Relaxed point defects in CsAuTe (Pmma)

Each is one defect in a periodic cell, named by the atoms that it adds and removes. Nearby atoms may have rearranged, and its site needn't be the most stable one. Unless it was free, the lattice is the bulk crystal's, which may come from another functional.

One Au vacancy (Au15Cs16Te16, charge -1), relaxed in r2SCAN+rVV10:
47
Lattice="0 10.6398 -7.2472 0 10.6398 7.2472 12.1029 0 -7.2472" pbc="T T T"
Te 7.588 7.957 -9.368
Cs 4.529 10.658 -9.355
Cs 10.575 10.678 -9.404
Cs 10.575 15.926 -9.404
Te 7.548 13.3 -9.347
Cs 10.719 5.156 -9.144
Au 3.077 13.304 -7.259
Au 6.053 7.984 -7.247
Au 9.105 7.984 -7.241
Au 6.059 13.305 -7.201
Au 9.08 13.303 -7.226
Au 9.104 18.617 -7.242
Cs 1.386 10.808 -5.352
Te 10.55 2.662 -5.153
Cs 7.578 5.307 -5.141
Te 4.518 8.01 -5.126
Te 10.609 8.024 -5.094
Cs 7.589 10.638 -5.121
Te 4.544 13.303 -5.064
Te 10.607 13.3 -5.098
Cs 7.588 15.965 -5.122
Te 10.608 18.58 -5.094
Te 1.497 8.025 -2.153
Te 7.563 13.304 -2.18
Te 1.497 18.58 -2.153
Te 1.555 2.662 -2.091
Cs 4.529 5.307 -2.107
Te 7.587 8.009 -2.122
Cs 4.516 10.639 -2.125
Te 1.498 13.301 -2.147
Cs 4.517 15.966 -2.124
Cs 10.72 10.806 -1.898
Au 0.001 8.043 0
Au 3.001 7.984 -0.006
Au 6.053 7.983 0
Au 0 13.303 0
Au 3.025 13.303 -0.02
Au 6.048 13.304 -0.044
Au 9.031 13.302 0.014
Au 0.001 18.559 0
Au 3 18.617 -0.006
Cs 1.387 5.157 1.898
Te 4.519 7.956 2.122
Cs 7.577 10.658 2.108
Te 4.558 13.304 2.102
Cs 1.532 10.678 2.157
Cs 1.531 15.926 2.158
